Relaxed structures: amorphous SiO2/HfO2 with an oxide layer of 75% Ho and 25% Dy

Each slab has the added oxide between SiO2 below and HfO2 above. Learned potentials melted, quenched and relaxed it. DFT then relaxed only its middle, for up to 12 steps.

A slab (Dy2Hf24Ho6O108Si24), relaxed in r2SCAN:
164
Lattice="10.5 0 0 0 10.5 0 0 0 29" pbc="T T F"
O 8.038 7.598 5.181
O 9.515 9.741 5.204
O 1.297 8.131 5.267
O 1.598 0.231 5.431
O 1.614 5.299 5.384
O 8.597 4.931 5.567
O 2.584 2.646 5.681
O 6.602 9.758 5.66
Si 8.099 9.102 5.811
Si 0.568 9.525 5.764
O 4.185 0.449 6.142
Si 8.619 6.443 6.145
Si 1.216 6.733 6.107
O 0.085 3.268 6.179
Si 1.607 3.85 6.189
Si 2.69 1.112 6.264
O 10.165 6.702 6.547
Si 9.147 3.828 6.642
O 7.977 2.748 6.808
Si 5.559 10.349 6.8
O 2.138 6.81 7.442
O 8.351 9.051 7.423
O 0.426 9.484 7.39
O 6.371 1.012 7.547
O 7.773 6.522 7.518
O 2.039 4.202 7.707
O 2.243 1.185 7.833
O 9.152 0.88 8.008
Si 7.746 1.691 8.004
O 5.19 9.317 8.032
O 9.245 4.48 8.15
Si 9.56 9.828 8.178
Si 2.451 5.575 8.455
O 4.484 2.97 8.645
Si 8.066 5.465 8.698
O 4.051 5.562 8.7
O 6.657 4.666 8.777
Si 3.376 1.801 9.064
Si 5.073 4.417 9.221
O 7.716 2.156 9.534
O 4.266 0.57 9.633
Si 4.966 9.623 9.564
O 9.296 9.416 9.75
O 2.04 5.627 10.031
O 6.49 9.52 10.073
O 8.26 6.078 10.159
O 4.083 8.551 10.342
O 2.693 2.375 10.405
Si 7.942 9.477 10.704
O 4.604 4.631 10.809
Si 8.202 1.932 11.072
Si 3.145 5.332 11.235
O 9.809 2.103 11.386
O 7.975 0.33 11.582
O 1.766 8.828 11.605
Si 8.374 6.542 11.707
O 8.088 8.203 11.686
Si 3.276 8.415 11.752
O 7.172 2.831 11.916
Si 2.787 2.644 12.031
O 3.449 6.739 12.049
O 2.447 4.24 12.206
O 9.849 6.463 12.222
O 1.634 1.684 12.59
Dy 10.437 8.504 12.626
Si 0.039 1.769 12.836
O 7.244 5.937 12.764
O 4.052 2.395 13.023
O 4.081 9.056 13.008
O 10.123 0.261 13.449
Ho 6.18 1.859 13.542
O 10.203 2.948 13.832
O 0.823 7.336 14.222
Ho 4.698 7.266 14.193
Si 7.23 5.274 14.269
O 6.923 3.7 14.424
O 8.849 8.471 14.474
O 3.22 5.544 14.673
O 7.744 1.244 14.992
O 8.688 5.434 15.015
Si 2.035 6.59 15.056
O 6.12 5.971 15.226
Ho 3.595 3.257 15.308
Hf 9.161 10.355 15.255
O 4.993 1.455 15.42
O 2.94 7.939 15.423
O 5.627 8.865 15.408
Ho 8.978 3.124 15.48
Hf 9.711 7.099 15.644
Dy 3.651 10.202 15.561
O 2.349 1.589 15.711
O 0.937 5.702 15.904
O 10.153 1.276 16.18
O 10.487 9.031 16.336
O 4.925 3.573 17.096
O 7.863 7.16 17.183
Hf 6.413 8.69 17.162
O 7.834 10.254 17.241
Ho 6.208 1.678 17.251
Hf 1.167 1.827 17.34
O 10.323 3.563 17.346
O 7.67 3.402 17.424
O 2.361 3.604 17.403
Ho 6.309 5.268 17.511
O 4.915 10.1 17.635
O 2.161 10.346 17.553
O 10.299 6.882 17.683
O 2.298 6.874 17.753
Hf 1.003 5.166 17.947
O 5.217 7.287 17.942
Hf 1.13 8.579 17.913
O 10.106 1.505 18.863
Hf 3.777 3.446 18.932
O 4.838 1.751 19.025
Hf 8.962 3.333 18.98
Hf 3.567 0.14 19.064
Hf 3.716 6.773 19.118
Hf 8.805 6.939 19.063
Hf 8.798 10.466 19.073
O 4.862 5.096 19.192
O 10.189 8.917 19.213
O 2.311 1.755 19.377
O 10.063 5.096 19.361
O 7.575 5.311 19.406
O 7.619 1.645 19.495
O 2.35 5.116 19.542
O 2.687 8.711 19.506
O 7.553 8.674 19.478
O 3.51 3.446 21.158
O 8.762 3.445 21.162
O 3.512 6.946 21.155
O 8.764 6.944 21.161
O 3.512 10.446 21.156
O 8.763 10.445 21.16
O 0.984 10.445 21.349
O 0.982 3.446 21.353
O 6.232 3.443 21.352
O 0.983 6.946 21.352
O 6.236 6.944 21.352
O 6.234 10.446 21.353
Hf 2.098 1.697 21.64
Hf 7.35 1.696 21.645
Hf 2.098 5.197 21.639
Hf 7.349 5.194 21.643
Hf 2.099 8.696 21.637
Hf 7.35 8.695 21.642
Hf 4.761 3.443 22.743
Hf 10.012 3.445 22.746
Hf 4.763 6.944 22.739
Hf 10.013 6.945 22.745
Hf 4.762 10.444 22.742
Hf 10.015 10.444 22.744
O 3.467 1.697 23.114
O 8.719 1.697 23.12
O 3.466 5.2 23.113
O 8.717 5.197 23.119
O 3.468 8.698 23.112
O 8.718 8.698 23.118
O 0.66 1.694 23.166
O 5.909 1.694 23.169
O 0.66 5.196 23.167
O 5.907 5.193 23.165
O 0.661 8.695 23.165
O 5.909 8.694 23.165

A slab (Dy2Hf24Ho6O108Si24), relaxed in r2SCAN:
164
Lattice="10.5 0 0 0 10.5 0 0 0 29" pbc="T T F"
O 6.117 7.909 5.144
O 3.55 8.438 5.083
O 8.722 7.001 5.315
O 0.806 8.001 5.277
O 2.307 5.9 5.524
O 5.354 0.035 5.742
Si 2.321 7.546 5.705
O 6.654 5.325 5.785
Si 4.986 8.916 5.769
Si 7.18 6.887 5.875
O 6.625 2.439 6.147
Si 10.06 7.42 6.181
O 7.717 10.283 6.611
Si 6.469 0.862 6.667
O 0.992 3.598 6.718
Si 6.401 3.985 6.728
Si 1.484 5.181 6.772
O 0.138 6.085 6.942
O 9.618 8.591 7.233
O 4.889 4.062 7.297
O 2.421 7.739 7.32
O 7.299 7.582 7.361
O 4.834 8.659 7.376
Si 8.091 9.01 7.598
O 7.447 4.266 7.927
O 2.571 5.163 7.998
Si 1.266 2.675 8.053
O 0.709 1.144 8.165
O 2.889 2.609 8.244
Si 3.432 8.661 8.17
O 2.777 10.134 8.163
O 6.251 1.048 8.292
Si 3.678 4.028 8.364
Si 1.597 0.151 9.075
O 7.774 9.494 9.089
O 0.553 3.384 9.332
Si 7.306 4.844 9.453
O 0.713 9.361 9.479
Si 6.884 0.25 9.613
O 3.644 8.189 9.677
O 4.026 4.158 9.915
O 8.67 5.592 9.852
O 6.008 5.735 9.9
O 7.06 3.519 10.328
O 2.269 0.781 10.408
O 7.964 1.128 10.442
O 5.797 10.3 10.729
Si 0.359 3.576 10.924
Si 4.815 5.186 10.885
Si 0.488 8.784 10.946
O 9.897 7.609 10.983
O 0.37 5.164 11.222
Si 9.485 6.009 11.195
Si 3.403 7.881 11.237
Si 7.868 2.508 11.262
O 9.386 3.048 11.39
O 3.817 6.34 11.421
O 6.844 8.024 11.604
O 1.852 8.225 11.617
O 1.604 2.899 11.723
Si 2.534 1.569 11.794
O 10.232 9.987 11.786
Si 5.887 9.219 11.993
O 4.07 1.935 12.142
O 5.205 4.347 12.209
O 4.294 8.808 12.222
O 6.863 2.346 12.578
O 8.72 6.056 12.575
Si 5.273 2.851 12.829
O 1.896 0.535 12.934
Dy 8.551 8.183 12.914
Si 0.231 0.35 13.109
O 10.231 1.802 13.461
O 6.441 9.68 13.477
O 10.42 9.761 14.251
O 5.088 2.834 14.421
O 8.938 7.718 14.944
Ho 2.006 9.798 15.148
O 3.795 0.396 15.232
O 8.91 3.902 15.176
Hf 10.331 2.55 15.37
Ho 5.275 9.382 15.354
Ho 7.091 2.584 15.567
O 8.862 1.267 15.713
Ho 3.376 2.377 15.932
O 1.447 3.788 15.913
Ho 8.44 5.875 15.888
O 2.705 8.042 15.921
O 1.326 1.148 16.03
Dy 8.668 9.663 16.018
O 6.736 7.954 16.235
O 6.474 0.414 16.254
O 6.569 4.593 16.301
O 10.341 5.922 17.467
O 10.364 9.606 17.532
O 5 2.462 17.62
O 10.274 2.562 17.686
Ho 1.456 7.696 17.652
Hf 1.103 4.291 17.886
O 2.509 5.769 17.869
O 2.424 9.829 17.859
O 2.397 2.512 17.98
O 7.517 2.567 17.952
O 7.813 6.066 18.014
Hf 1.055 0.84 18.09
O 7.796 9.61 18.092
Hf 6.58 7.823 18.168
O 5.183 9.301 18.236
Hf 6.364 0.779 18.28
Hf 6.395 4.416 18.255
O 5.283 6.339 18.483
Hf 9.007 2.57 19.398
Hf 9.242 6.055 19.443
Hf 3.61 9.703 19.439
Hf 3.762 2.534 19.453
O 10.235 4.291 19.537
Hf 3.635 5.851 19.488
O 10.337 7.765 19.5
Hf 9.232 9.472 19.48
O 10.171 0.8 19.596
O 4.906 4.181 19.631
O 4.893 0.845 19.68
O 2.798 7.789 19.75
O 2.349 0.825 19.921
O 7.655 0.876 19.922
O 2.383 4.228 19.92
O 7.711 4.297 19.898
O 7.743 7.812 19.936
O 3.609 2.553 21.575
O 8.858 2.551 21.574
O 3.61 6.042 21.574
O 8.858 6.048 21.573
O 3.612 9.543 21.569
O 8.864 9.545 21.573
O 1.079 2.546 21.765
O 6.329 2.548 21.768
O 1.08 6.045 21.765
O 6.33 6.045 21.77
O 1.084 9.546 21.772
O 6.335 9.544 21.762
Hf 7.447 0.798 22.05
Hf 2.196 0.797 22.054
Hf 2.199 4.297 22.056
Hf 7.448 4.297 22.056
Hf 2.199 7.795 22.052
Hf 7.45 7.795 22.055
Hf 4.861 2.546 23.161
Hf 10.11 2.546 23.159
Hf 4.861 6.044 23.162
Hf 10.112 6.045 23.159
Hf 4.864 9.543 23.154
Hf 10.111 9.545 23.161
O 3.564 0.798 23.525
O 8.812 0.8 23.526
O 3.565 4.303 23.535
O 8.816 4.303 23.532
O 3.568 7.796 23.524
O 8.818 7.798 23.531
O 0.755 0.797 23.583
O 6.006 0.793 23.575
O 0.759 4.293 23.582
O 6.01 4.293 23.586
O 0.761 7.793 23.582
O 6.011 7.797 23.582

A slab (Dy2Hf24Ho6O108Si24), relaxed in r2SCAN:
164
Lattice="10.5 0 0 0 10.5 0 0 0 29" pbc="T T F"
O 10.174 3.996 5.214
O 0.719 6.55 5.282
O 10.313 9.225 5.375
O 7.575 3.194 5.516
O 9.475 1.37 5.605
O 2.319 4.42 5.593
O 6.128 1.006 5.692
Si 0.816 5 5.846
Si 9.132 2.937 5.923
O 4.923 3.544 5.867
Si 0.765 8.012 5.986
O 2.261 8.677 6.046
O 4.152 6.164 6.135
Si 6.217 2.586 6.193
Si 10.264 0.127 6.259
O 5.412 8.695 6.269
O 3.888 0.28 6.445
Si 3.755 4.588 6.365
O 1.303 0.606 6.475
Si 5.433 10.312 6.586
Si 2.505 10.096 6.848
Si 4.936 7.294 7.011
O 0.504 5.069 7.444
O 9.269 3.171 7.527
O 6.242 6.45 7.458
O 0.287 7.834 7.53
O 9.679 10.195 7.722
O 6.409 2.52 7.819
O 3.454 4.271 7.929
O 8.171 8.088 7.88
O 6.099 10.469 8.069
Si 9.75 4.507 8.312
O 4.032 7.667 8.316
Si 9.619 8.668 8.28
O 8.523 5.543 8.438
O 2.544 9.824 8.44
Si 7.463 6.754 8.451
Si 6.594 1.3 8.88
Si 3.009 8.489 9.27
O 8.078 0.979 9.375
O 2.345 2.495 9.435
Si 3.094 3.927 9.438
O 10.116 4.091 9.788
O 1.864 7.488 9.782
O 9.894 8.684 9.84
O 0.123 1.233 9.856
O 7.102 7.108 10.013
O 2.175 5.015 10.099
O 5.765 1.583 10.251
Si 9.167 1.206 10.514
O 4.366 3.776 10.45
Si 1.391 1.903 10.574
O 3.523 9.097 10.705
Si 1.947 6.354 10.981
O 2.207 0.712 11.345
Si 5.284 2.749 11.252
Si 9.914 8.957 11.406
O 8.805 2.361 11.539
Si 7.434 7.203 11.611
O 9.214 10.452 11.644
Ho 9.97 4.371 11.831
O 0.576 6.179 11.784
Si 2.472 9.667 11.805
O 1.092 2.804 11.893
O 6.452 3.591 11.94
O 7.89 5.674 12.039
O 3.197 6.573 11.969
O 0.942 9.05 11.968
O 8.803 8.004 12.056
O 6.211 7.767 12.46
O 4.566 2.05 12.577
Si 7.156 4.582 13.029
O 3.18 9.889 13.229
Ho 8.193 1.33 13.374
Ho 2.344 1.729 13.483
O 6.118 0.138 13.655
O 8.464 3.836 13.653
Dy 3.73 5.556 13.761
O 6.037 5.349 13.921
Ho 5.015 8.743 13.877
Si 5.336 1.521 13.998
O 2.644 3.798 14.143
O 6.54 2.453 14.462
O 3.262 7.488 14.81
O 4.129 1.532 15.027
O 9.239 1.408 15.152
O 1.663 1.715 15.483
Ho 8.058 3.146 15.935
O 4.435 4.76 15.903
O 5.743 7.931 15.963
Hf 3.133 3.14 16.056
O 7.882 5.24 16.083
Hf 6.088 5.887 16.086
Hf 2.497 8.127 16.501
O 0.956 9.402 16.672
Dy 0.183 1.073 16.864
O 1.709 3.666 17.371
O 1.15 6.853 17.377
O 3.719 9.542 17.545
O 9.549 3.008 17.61
O 6.877 2.974 17.714
O 3.651 6.902 17.73
O 9.113 10.015 17.773
O 4.019 2.761 17.858
Ho 0.027 5.013 17.881
O 9.077 6.754 18.001
Hf 5.276 8.176 18.045
O 6.173 6.343 18.085
Hf 10.28 8.38 18.124
O 1.681 1.208 18.837
Hf 5.505 2.951 19.192
Hf 2.517 3.172 19.237
O 6.839 8.581 19.193
Hf 8.371 2.952 19.298
O 1.578 8.514 19.296
Hf 2.885 10.227 19.34
Hf 7.73 6.298 19.42
Hf 2.583 6.716 19.405
O 1.526 5.002 19.51
Hf 8.044 10.211 19.471
O 6.858 1.381 19.603
O 6.858 4.453 19.736
O 4.1 4.475 19.824
O 9.318 4.797 19.759
O 4.116 1.333 19.901
O 9.413 1.289 19.887
O 4.132 8.267 19.861
O 9.377 8.481 19.925
O 2.925 3.044 21.496
O 8.176 3.046 21.5
O 2.917 6.53 21.498
O 8.166 6.53 21.5
O 2.923 10.034 21.497
O 8.175 10.034 21.498
O 0.199 3.036 21.69
O 5.45 3.039 21.693
O 0.193 6.533 21.695
O 5.442 6.538 21.699
O 0.2 10.031 21.687
O 5.446 10.035 21.694
Hf 4.335 1.289 21.982
Hf 9.586 1.283 21.98
Hf 4.329 4.787 21.985
Hf 9.576 4.783 21.986
Hf 4.329 8.286 21.986
Hf 9.581 8.282 21.983
Hf 1.667 3.035 23.078
Hf 6.918 3.039 23.083
Hf 1.662 6.531 23.082
Hf 6.913 6.536 23.086
Hf 1.666 10.031 23.078
Hf 6.916 10.036 23.08
O 2.957 1.287 23.447
O 8.209 1.288 23.447
O 0.518 1.281 23.505
O 5.769 1.287 23.508
O 0.512 4.782 23.512
O 2.953 4.785 23.456
O 5.762 4.787 23.514
O 8.203 4.787 23.461
O 0.514 8.284 23.511
O 2.954 8.284 23.453
O 5.764 8.29 23.516
O 8.206 8.284 23.451

A slab (Dy2Hf24Ho6O108Si24), relaxed in r2SCAN:
164
Lattice="10.5 0 0 0 10.5 0 0 0 29" pbc="T T F"
O 3.506 0.895 5.024
O 6.03 0.002 5.151
O 0.724 1.404 5.174
O 8.492 1.073 5.252
O 3.828 8.836 5.463
Si 4.524 10.298 5.687
Si 2.151 1.126 5.907
Si 9.848 1.529 6.031
O 1.508 7.546 6.024
Si 7.138 0.727 6.097
O 4.62 3.964 6.136
O 7.426 4.479 6.08
O 1.972 4.996 6.233
O 9.909 5.659 6.314
O 9.697 3.078 6.438
Si 2.565 8.672 6.507
O 1.912 10.171 6.628
O 6.497 2.115 6.667
Si 6.124 3.7 6.739
Si 0.924 6.165 6.698
O 2.488 2.455 6.803
Si 3.104 3.962 6.803
Si 8.919 4.444 6.786
O 4.598 0.019 7.325
O 9.974 0.565 7.344
O 7.571 10.186 7.28
O 3.237 8.404 7.981
Si 8.942 10.105 8.162
O 6.092 4.233 8.282
O 3.309 4.565 8.268
O 0.801 6.593 8.267
O 8.658 4.427 8.404
O 9.435 8.549 8.397
Si 4.135 9.627 8.61
Si 4.734 4.521 9.136
Si 0.214 7.874 9.158
O 5.167 8.675 9.474
O 1.044 9.237 9.508
O 8.432 0.127 9.618
O 3.313 10.486 9.704
O 0.284 3.345 9.796
Si 9.235 3.893 9.816
O 5.143 5.926 9.836
O 4.591 3.261 10.14
O 2.918 7.208 10.127
O 8.347 2.629 10.225
Si 4.507 7.384 10.275
Si 1.947 10.127 10.52
O 10.315 7.296 10.625
Si 7.908 1.174 10.728
O 1.32 1.105 10.835
O 9.173 5.015 10.964
O 6.316 1.366 11.068
Si 0.946 2.653 11.104
Si 5.495 2.761 11.409
O 2.143 3.612 11.636
Si 9.465 6.411 11.731
O 6.421 3.951 11.887
O 4.75 7.41 11.875
O 2.081 9.351 11.951
O 8.691 0.683 12.088
Dy 2.28 6.882 12.055
O 10.39 2.653 12.352
O 8.095 6.91 12.375
O 4.35 2.527 12.59
Ho 6.181 5.914 12.634
Si 3.177 3.608 12.902
O 0.135 6.367 12.902
Si 9.608 1.484 13.139
O 3.588 5.173 13.14
O 0.137 0.665 14.114
O 2.438 7.645 14.129
Ho 2.093 9.86 14.097
O 8.59 2.158 14.233
O 2.396 3.082 14.25
O 7.292 4.629 14.459
O 5.506 6.725 14.666
Si 7.566 3.16 15.031
Ho 0.271 6.971 14.973
O 3.862 10.497 15.031
Hf 3.654 6.443 15.223
O 6.239 2.349 15.499
O 1.656 5.434 15.463
Si 2.337 3.945 15.636
O 1.005 8.839 15.829
O 3.875 4.449 15.961
Dy 7.116 6.244 15.96
Hf 4.97 0.992 16.219
Ho 10.04 1.523 16.196
O 8.937 7.447 16.182
O 8.553 3.393 16.337
O 1.331 3.11 16.603
O 8.674 0.067 16.855
O 3.661 7.533 16.909
O 6.502 7.911 17.331
O 3.818 1.926 17.455
Hf 8.366 8.816 17.588
O 0.777 0.446 17.66
Hf 1.496 9.03 17.723
O 5.953 10.457 17.698
O 6.71 5.134 17.856
O 3.256 9.968 17.996
O 10.092 5.06 18.127
Hf 4.825 8.7 18.125
Ho 4.932 3.634 18.219
Hf 8.403 3.838 18.326
O 2.933 4.604 18.325
O 9.803 2.408 18.598
O 6.938 2.507 18.596
Hf 1.111 3.715 18.575
O 10.137 8.815 18.571
O 1.76 7.377 18.958
O 8.101 7.536 19.369
Hf 10.315 0.572 19.453
Hf 3.169 0.912 19.506
O 4.826 7.322 19.546
Hf 6.435 0.867 19.584
Hf 3.111 6.069 19.635
Hf 6.625 6.258 19.633
Ho 10.172 6.699 19.598
O 1.57 2.127 19.69
O 4.763 2.07 19.851
O 8.326 10.483 19.892
O 4.896 9.985 20.022
O 4.932 4.89 20.054
O 8.213 4.894 20.077
O 1.486 10.062 20.077
O 1.317 5.035 20.156
O 3.119 0.808 21.716
O 6.622 0.809 21.718
O 10.123 0.81 21.712
O 3.11 6.059 21.708
O 6.614 6.058 21.704
O 10.125 6.059 21.708
O 3.121 3.532 21.909
O 6.626 3.533 21.906
O 10.124 3.532 21.911
O 3.117 8.783 21.909
O 6.619 8.783 21.901
O 10.118 8.784 21.904
Hf 1.372 4.65 22.197
Hf 4.872 4.649 22.19
Hf 8.375 4.647 22.193
Hf 1.368 9.9 22.197
Hf 4.869 9.9 22.2
Hf 8.37 9.9 22.196
Hf 3.123 2.063 23.299
Hf 6.624 2.066 23.299
Hf 10.124 2.061 23.3
Hf 3.115 7.311 23.294
Hf 6.617 7.313 23.289
Hf 10.118 7.314 23.293
O 1.37 0.769 23.672
O 4.872 0.77 23.673
O 8.377 0.77 23.67
O 1.375 3.212 23.727
O 4.875 3.212 23.719
O 8.373 3.213 23.726
O 1.369 6.02 23.67
O 4.865 6.019 23.659
O 8.368 6.022 23.66
O 1.364 8.463 23.723
O 4.87 8.46 23.721
O 8.365 8.462 23.72

A slab (Dy2Hf24Ho6O108Si24), relaxed in r2SCAN:
164
Lattice="10.5 0 0 0 10.5 0 0 0 29" pbc="T T F"
O 4.682 3.587 5.339
O 3.889 1.062 5.423
O 5.248 6.187 5.417
O 7.399 4.626 5.451
O 4.439 8.883 5.513
O 2.062 2.992 5.776
Si 5.783 4.693 5.835
O 0.279 1.008 5.856
O 9.86 3.636 6.027
Si 3.622 2.554 6.062
O 8.658 9.953 6.112
O 9.553 6.292 6.185
Si 5.192 7.603 6.211
Si 4.602 10.347 6.221
Si 0.587 2.57 6.348
O 6.201 0.14 6.388
Si 8.778 4.847 6.352
O 6.732 8.081 6.488
O 0.325 8.695 6.623
Si 10.162 10.208 6.653
Si 7.301 9.563 6.891
Si 10.303 7.266 7.277
O 5.727 4.439 7.427
O 4.367 7.405 7.582
O 3.867 2.398 7.682
O 4.069 10.345 7.766
O 8.222 4.952 7.898
O 1.017 6.368 7.893
O 0.714 2.523 7.964
O 10.142 0.188 8.207
O 9.318 7.638 8.521
O 7.586 9.566 8.493
Si 6.739 4.906 8.585
Si 4.22 1.172 8.708
Si 10.347 1.604 8.975
Si 4.479 6.776 9.055
O 5.993 6.173 9.224
O 8.897 2.245 9.256
O 3.204 5.818 9.264
Si 1.651 6.307 9.365
O 5.627 1.186 9.455
Si 8.497 8.638 9.494
O 6.807 3.744 9.718
O 3.121 1.172 9.885
O 1.634 7.837 9.954
O 0.831 5.295 10.316
O 4.534 7.858 10.278
O 0.644 1.536 10.377
Si 7.915 2.786 10.412
O 9.044 9.852 10.426
O 8.201 7.517 10.688
Si 2.141 1.816 10.998
Si 5.745 1.046 11.082
O 2.278 3.412 11.205
O 7.324 1.496 11.258
O 8.67 3.74 11.456
Si 1.407 8.313 11.488
O 5.304 10.03 11.527
Si 1.447 4.695 11.713
Si 4.489 8.628 11.7
O 0.693 9.745 11.766
Si 9.587 10.008 11.923
O 5.017 2.098 12.007
O 0.222 7.27 11.965
Si 9.088 7.33 12.052
O 2.875 8.61 12.12
O 2.492 5.693 12.378
O 2.436 1.269 12.469
O 9.488 0.879 12.71
O 0.246 4.323 12.793
Si 9.111 4.428 12.836
O 8.633 6.01 12.85
O 8.893 8.775 12.835
O 5.096 7.905 13.029
Ho 4.005 6.132 13.715
Ho 4.237 2.33 13.911
Dy 0.982 0.718 13.971
O 8.332 3.718 14.077
O 4.913 4.32 14.136
Dy 7.923 1.412 14.232
O 0.614 9.195 14.412
O 7.132 9.868 14.672
O 2.604 1.676 15.198
Ho 5.391 8.759 15.244
O 9.643 0.8 15.326
O 6.021 2.09 15.314
Ho 9.017 9.063 15.423
Ho 6.591 4.286 15.5
O 2.916 6.725 15.46
O 3.279 9.629 15.616
O 6.024 6.655 15.659
Hf 1.705 8.347 15.802
O 10.396 7.305 15.959
Hf 2.873 0.848 16.963
O 5.361 9.927 17.112
O 1.038 9.989 17.084
O 8.018 2.564 17.176
O 4.832 4.756 17.25
O 8.085 5.146 17.207
O 8.11 7.68 17.251
O 8.163 10.293 17.309
O 1.162 5.032 17.383
Hf 3.054 5.967 17.424
Ho 9.901 1.221 17.479
O 1.396 2.108 17.485
Hf 6.437 1.198 17.553
O 4.494 1.899 17.558
Hf 9.833 6.311 17.59
Hf 6.406 6.489 17.745
O 1.892 7.611 17.835
O 4.498 7.391 17.877
Hf 8.146 3.734 18.785
Hf 1.219 3.607 18.908
O 9.968 7.854 18.926
Hf 8.237 9.032 18.873
Hf 1.101 9.096 18.929
Hf 4.89 9.103 18.89
Hf 4.599 3.525 18.966
O 6.434 2.573 19.105
O 9.879 2.706 19.064
O 3.008 10.052 19.077
O 6.548 7.912 19.212
O 3.042 5.178 19.292
O 6.495 5.152 19.317
O 9.813 5.184 19.318
O 9.978 10.369 19.326
O 6.47 10.472 19.32
O 2.909 2.651 19.443
O 1.21 4.014 20.992
O 4.709 4.014 20.991
O 8.204 4.016 20.994
O 1.22 9.265 20.988
O 4.721 9.264 20.993
O 8.216 9.266 20.989
O 1.213 1.294 21.182
O 4.714 1.292 21.189
O 8.213 1.296 21.186
O 1.214 6.543 21.186
O 4.716 6.544 21.188
O 8.215 6.544 21.187
Hf 2.963 0.18 21.472
Hf 6.464 0.18 21.475
Hf 9.963 0.181 21.468
Hf 2.964 5.43 21.473
Hf 6.463 5.429 21.476
Hf 9.963 5.43 21.475
Hf 1.21 2.765 22.575
Hf 4.71 2.768 22.577
Hf 8.21 2.766 22.579
Hf 1.217 8.018 22.574
Hf 4.718 8.017 22.578
Hf 8.217 8.017 22.576
O 2.959 4.065 22.95
O 9.956 4.062 22.949
O 2.968 9.316 22.949
O 9.966 9.313 22.941
O 2.958 1.622 22.998
O 6.462 1.619 23.003
O 9.963 1.619 22.999
O 6.454 4.062 22.953
O 2.966 6.873 22.998
O 6.468 6.87 23.003
O 9.967 6.871 23.002
O 6.469 9.313 22.951

A slab (Dy2Hf24Ho6O108Si24), relaxed in r2SCAN:
164
Lattice="10.5 0 0 0 10.5 0 0 0 29" pbc="T T F"
O 6.951 3.549 5.194
O 6.337 0.711 5.264
O 8.089 6.135 5.52
O 4.456 2.57 5.565
O 9.718 8.455 5.577
Si 6.037 2.273 5.706
O 7.079 8.586 5.747
O 1.895 8.942 5.729
O 0.237 0.528 5.871
Si 8.378 7.651 6.112
O 2.039 2.406 6.202
Si 7.242 4.876 6.167
Si 0.393 9.435 6.17
O 4.548 9.423 6.236
Si 6.135 9.835 6.186
O 3.613 6.975 6.256
O 5.799 5.492 6.56
Si 3.227 8.515 6.584
O 9.952 2.892 6.692
Si 0.662 1.818 6.777
Si 3.451 2.865 6.821
O 3.433 4.455 7.103
Si 4.321 5.8 7.126
O 6.229 2.314 7.304
O 8.01 4.345 7.511
O 8.595 7.397 7.7
O 6.647 10.227 7.683
O 0.296 9.447 7.784
Si 8.977 3.139 7.975
O 3.767 2.085 8.238
O 2.76 8.645 8.158
Si 6.831 1.205 8.304
O 0.946 1.65 8.388
O 8.358 1.677 8.406
O 4.397 6.359 8.623
Si 1.286 8.733 8.845
O 0.512 7.299 9.022
Si 9.331 7.351 9.168
O 9.916 3.513 9.253
O 5.962 1.417 9.641
Si 4.551 2.257 9.643
Si 0.785 2.641 9.667
O 4.837 3.861 9.738
O 8.648 5.998 9.662
O 1.982 3.736 9.906
Si 4.76 5.442 9.953
O 8.851 8.515 10.282
O 1.411 9.342 10.321
O 7.506 3.781 10.602
O 6.12 5.992 10.684
O 3.705 1.612 10.843
Si 7.703 5.331 10.79
O 0.408 1.903 11.007
O 3.415 5.697 10.956
Dy 8.825 2.256 11.29
Si 2.291 4.444 11.346
O 7.976 0.231 11.467
O 0.369 7.279 11.659
Si 8.762 9.342 11.707
Si 1.078 8.753 11.821
O 0.853 4.848 11.97
O 8.688 5.633 12.08
O 3.147 3.568 12.37
Si 10.259 5.993 12.42
O 10.256 9.598 12.357
Si 3.712 2.009 12.45
Ho 3.981 7.154 12.634
O 2.417 8.649 12.675
O 5.223 1.897 12.981
O 7.909 8.811 13.059
O 2.686 1.287 13.425
O 8.452 2.233 13.383
Dy 6.862 0.69 13.477
O 5.935 7.042 13.452
O 3.133 5.874 13.932
O 10.216 6.25 13.978
Si 6.796 8.161 14.154
O 5.709 9.402 14.42
Ho 1.929 2.216 15.153
O 0.16 0.961 15.283
Hf 9.174 2.395 15.257
O 0.253 3.731 15.335
O 8.277 4.315 15.393
O 7.915 0.635 15.464
Si 3.608 5.652 15.455
O 7.624 7.91 15.536
O 5.087 5.068 15.605
Ho 9.709 9.483 15.685
Hf 9.879 5.533 15.757
Ho 4.156 9.288 15.989
O 3.276 7.206 16.131
O 0.248 7.588 16.126
O 2.655 4.491 16.174
O 2.997 0.602 16.291
Ho 6.703 4.451 16.814
O 8.904 2.361 17.332
O 8.479 6.056 17.38
O 5.951 2.463 17.521
O 5.791 9.401 17.502
Ho 7.386 0.774 17.642
O 0.482 5.666 17.64
Hf 1.612 7.601 17.63
O 8.57 9.37 17.557
O 0.619 9.595 17.613
Hf 7.308 7.697 17.729
O 1.238 2.407 17.783
O 5.865 6.259 17.755
Hf 2.028 0.527 18.078
Hf 1.987 4.322 18.082
O 3.123 9.075 18.138
O 2.864 6.227 18.621
O 3.693 3.899 18.949
Hf 9.878 2.468 19.142
O 3.633 0.907 19.196
Hf 9.63 5.851 19.249
Hf 5.033 2.464 19.265
Hf 4.719 5.832 19.294
Hf 9.79 9.455 19.258
Hf 4.764 9.585 19.278
O 8.787 0.744 19.377
O 8.75 4.118 19.353
O 8.52 7.659 19.409
O 0.649 7.711 19.53
O 0.773 0.608 19.741
O 6.082 0.631 19.683
O 0.756 4.199 19.745
O 5.664 7.766 19.72
O 5.992 4.249 19.762
O 4.791 2.451 21.38
O 10.042 2.45 21.373
O 4.791 5.95 21.381
O 10.042 5.951 21.375
O 4.792 9.45 21.38
O 10.043 9.45 21.375
O 2.069 2.445 21.575
O 7.317 2.446 21.576
O 2.069 5.946 21.574
O 7.318 5.946 21.575
O 2.071 9.446 21.572
O 7.32 9.445 21.576
Hf 0.957 0.695 21.859
Hf 6.207 0.694 21.865
Hf 0.957 4.196 21.858
Hf 6.205 4.196 21.864
Hf 0.957 7.695 21.858
Hf 6.206 7.695 21.864
Hf 3.542 2.444 22.965
Hf 8.794 2.445 22.959
Hf 3.541 5.945 22.964
Hf 8.793 5.945 22.96
Hf 3.542 9.444 22.963
Hf 8.794 9.444 22.962
O 4.838 0.697 23.337
O 10.089 0.699 23.332
O 4.838 4.197 23.338
O 10.089 4.197 23.331
O 4.837 7.698 23.338
O 10.09 7.698 23.332
O 2.397 0.695 23.387
O 7.649 0.695 23.387
O 2.397 4.196 23.386
O 7.649 4.196 23.386
O 2.396 7.695 23.385
O 7.649 7.694 23.389
